Relaxed structures: F-43m AlAs(110) on P-4m2 AlInP2(112) [zincblende (110)]

2 cells of AlAs(110) on 1 of AlInP2(112), with [001] along [1-10]; the film is strained by +0.1% and −0.2% in the plane and +0.1% along its normal. The learned potential PET-MAD placed the film on the substrate, for up to three pairs of terminations. DFT then relaxed up to 6 Å on each side of the interface, with the rest of the substrate held and the rest of the film rigid, and the same atoms of each slab alone.

The strained slab of F-43m AlAs(110) alone (18 Al and 18 As atoms), relaxed in r2SCAN+rVV10:
36
Lattice="5.6563 0 0 0 8.0216 0 0 0 30.24" pbc="T T F"
As 1.346 3.989 6.877
As 1.346 8 6.878
Al 2.507 1.983 7.559
Al 2.507 5.994 7.559
Al 0.12 3.989 9.011
Al 0.12 8 9.011
As 4.355 1.984 9.117
As 4.355 5.995 9.117
Al 2.919 1.984 11.127
As 1.491 3.99 11.084
Al 2.919 5.995 11.127
As 1.491 8 11.084
As 4.345 1.983 13.112
Al 0.103 3.989 13.112
As 4.345 5.994 13.112
Al 0.103 7.999 13.112
Al 2.931 1.983 15.118
As 1.517 3.989 15.118
Al 2.931 5.994 15.118
As 1.517 7.999 15.118
As 4.345 1.983 17.124
Al 0.103 3.989 17.124
As 4.345 5.994 17.124
Al 0.103 7.999 17.124
Al 2.914 1.985 19.106
As 1.489 3.99 19.148
Al 2.914 5.996 19.106
As 1.489 8.001 19.148
As 4.353 1.98 21.109
As 4.353 5.991 21.109
Al 0.116 3.986 21.224
Al 0.116 7.997 21.224
Al 2.499 1.984 22.666
Al 2.499 5.995 22.666
As 1.346 3.986 23.347
As 1.346 7.997 23.347
